Relaxed crystal structures

V2FeIr (P4/mmm), relaxed in r2SCAN:
{"group": "P4/mmm", "cell": {"a": 3.676, "c": 7.773}, "sites": [["V", "2e", 0, 0.5, 0.5], ["V", "2g", 0, 0, 0.2264], ["Fe", "2f", 0, 0.5, 0], ["Ir", "2h", 0.5, 0.5, 0.2407]]}

V2FeIr (Fm-3m), relaxed in r2SCAN:
{"group": "Fm-3m", "cell": {"a": 5.958}, "sites": [["V", "8c", 0.25, 0.25, 0.25], ["Fe", "4a", 0, 0, 0], ["Ir", "4b", 0.5, 0.5, 0.5]]}

V2FeIr (Immm), relaxed in r2SCAN:
{"group": "Immm", "cell": {"a": 2.965, "b": 4.159, "c": 8.46}, "sites": [["V", "4i", 0, 0, 0.2479], ["Fe", "2b", 0, 0.5, 0.5], ["Ir", "2d", 0.5, 0, 0.5]]}

V2FeIr (P42/mmc), relaxed in r2SCAN:
{"group": "P4_2/mmc", "cell": {"a": 4.721, "c": 4.744}, "sites": [["V", "4k", 0.2533, 0.5, 0.5], ["Fe", "2e", 0, 0, 0.25], ["Ir", "2c", 0, 0.5, 0]]}

V2FeIr (P-3c1), relaxed in r2SCAN:
{"group": "P-3c1", "cell": {"a": 6.709, "c": 8.137}, "sites": [["V", "12g", 0.0789, 0.6645, 0.4158], ["Fe", "6f", 0.2502, 0, 0.25], ["Ir", "2b", 0, 0, 0], ["Ir", "4d", "1/3", "2/3", 0.1673]]}

V2FeIr (Ama2), relaxed in r2SCAN:
{"group": "Ama2", "cell": {"a": 4.692, "b": 6.735, "c": 6.694}, "sites": [["V", "4a", 0, 0, 0], ["V", "4b", 0.25, 0.1252, 0.3789], ["Fe", "4b", 0.25, 0.3765, 0.1294], ["Ir", "4b", 0.25, 0.2509, 0.7531]]}

V2FeIr (P4/nmm), relaxed in r2SCAN:
{"group": "P4/nmm", "origin": 2, "cell": {"a": 2.96, "c": 23.993}, "sites": [["Fe", "2c", 0.25, 0.25, 0.0283], ["Fe", "2c", 0.25, 0.25, 0.913], ["V", "2c", 0.25, 0.25, 0.1428], ["Ir", "2c", 0.25, 0.25, 0.7877], ["V", "2c", 0.25, 0.25, 0.2776], ["V", "2c", 0.25, 0.25, 0.6624], ["Ir", "2c", 0.25, 0.25, 0.4039], ["V", "2c", 0.25, 0.25, 0.5299]]}

V2FeIr (P-4m2), relaxed in r2SCAN:
{"group": "P-4m2", "cell": {"a": 4.738, "c": 9.424}, "sites": [["Fe", "4k", 0.2509, 0.5, 0.1235], ["V", "4k", 0.249, 0.5, 0.6279], ["V", "1a", 0, 0, 0], ["V", "1d", 0, 0, 0.5], ["V", "2e", 0, 0, 0.2514], ["Ir", "2g", 0, 0.5, 0.8741], ["Ir", "2g", 0, 0.5, 0.3769]]}

V2FeIr (Pmmm), relaxed in r2SCAN:
{"group": "Pmmm", "cell": {"a": 4.738, "b": 4.736, "c": 47.294}, "sites": [["Fe", "2o", 0.5, 0.2504, 0], ["Fe", "4x", 0.2504, 0.5, 0.0492], ["Fe", "4v", 0.5, 0.2508, 0.0984], ["Fe", "4x", 0.2507, 0.5, 0.1473], ["Fe", "2q", 0, 0, 0.0247], ["Fe", "2q", 0, 0, 0.074], ["Fe", "2q", 0, 0, 0.1233], ["V", "4v", 0.5, 0.2501, 0.1973], ["V", "4x", 0.2498, 0.5, 0.248], ["V", "4v", 0.5, 0.2496, 0.2983], ["V", "4x", 0.2497, 0.5, 0.3488], ["V", "4v", 0.5, 0.2497, 0.3992], ["V", "4x", 0.2496, 0.5, 0.4496], ["V", "2p", 0.5, 0.2496, 0.5], ["V", "2q", 0, 0, 0.173], ["V", "2q", 0, 0, 0.2232], ["V", "2q", 0, 0, 0.2731], ["V", "2q", 0, 0, 0.3236], ["V", "2q", 0, 0, 0.374], ["V", "2q", 0, 0, 0.4244], ["V", "2q", 0, 0, 0.4748], ["Ir", "1e", 0, 0.5, 0], ["Ir", "2s", 0.5, 0, 0.0493], ["Ir", "2r", 0, 0.5, 0.0986], ["Ir", "2s", 0.5, 0, 0.1486], ["Ir", "2r", 0, 0.5, 0.1982], ["Ir", "2s", 0.5, 0, 0.248], ["Ir", "2r", 0, 0.5, 0.2985], ["Ir", "2s", 0.5, 0, 0.3488], ["Ir", "2r", 0, 0.5, 0.3992], ["Ir", "2s", 0.5, 0, 0.4496], ["Ir", "1g", 0, 0.5, 0.5]]}

V2FeIr (Cmcm), relaxed in r2SCAN:
{"group": "Cmcm", "cell": {"a": 5.986, "b": 8.435, "c": 4.141}, "sites": [["V", "8g", 0.2663, 0.8775, 0.25], ["Fe", "4c", 0, 0.6353, 0.25], ["Ir", "4c", 0, 0.1237, 0.25]]}

V2FeIr (Cmcm), no spin, relaxed in r2SCAN:
{"group": "Cmcm", "cell": {"a": 5.677, "b": 8.643, "c": 4.113}, "sites": [["V", "8g", 0.2865, 0.8869, 0.25], ["Fe", "4c", 0, 0.6643, 0.25], ["Ir", "4c", 0, 0.1208, 0.25]]}

V2FeIr (Pccm), relaxed in r2SCAN:
{"group": "Pccm", "cell": {"a": 6.697, "b": 26.764, "c": 4.731}, "sites": [["V", "4k", 0, 0.2482, 0.25], ["V", "4l", 0.5, 0.3749, 0.25], ["V", "4q", 0.1209, 0.4066, 0], ["V", "4q", 0.1255, 0.6572, 0], ["V", "4q", 0.1277, 0.9072, 0], ["V", "4q", 0.3713, 0.4699, 0], ["V", "4q", 0.3758, 0.7189, 0], ["V", "4q", 0.3801, 0.2161, 0], ["Fe", "2e", 0, 0, 0.25], ["Fe", "2g", 0, 0.5, 0.25], ["Fe", "4l", 0.5, 0.1229, 0.25], ["Fe", "4q", 0.1262, 0.1554, 0], ["Fe", "4q", 0.3749, 0.9697, 0], ["Ir", "4q", 0.2473, 0.0626, 0], ["Ir", "4q", 0.2489, 0.3116, 0], ["Ir", "4q", 0.2519, 0.5631, 0], ["Ir", "4q", 0.2474, 0.8128, 0]]}
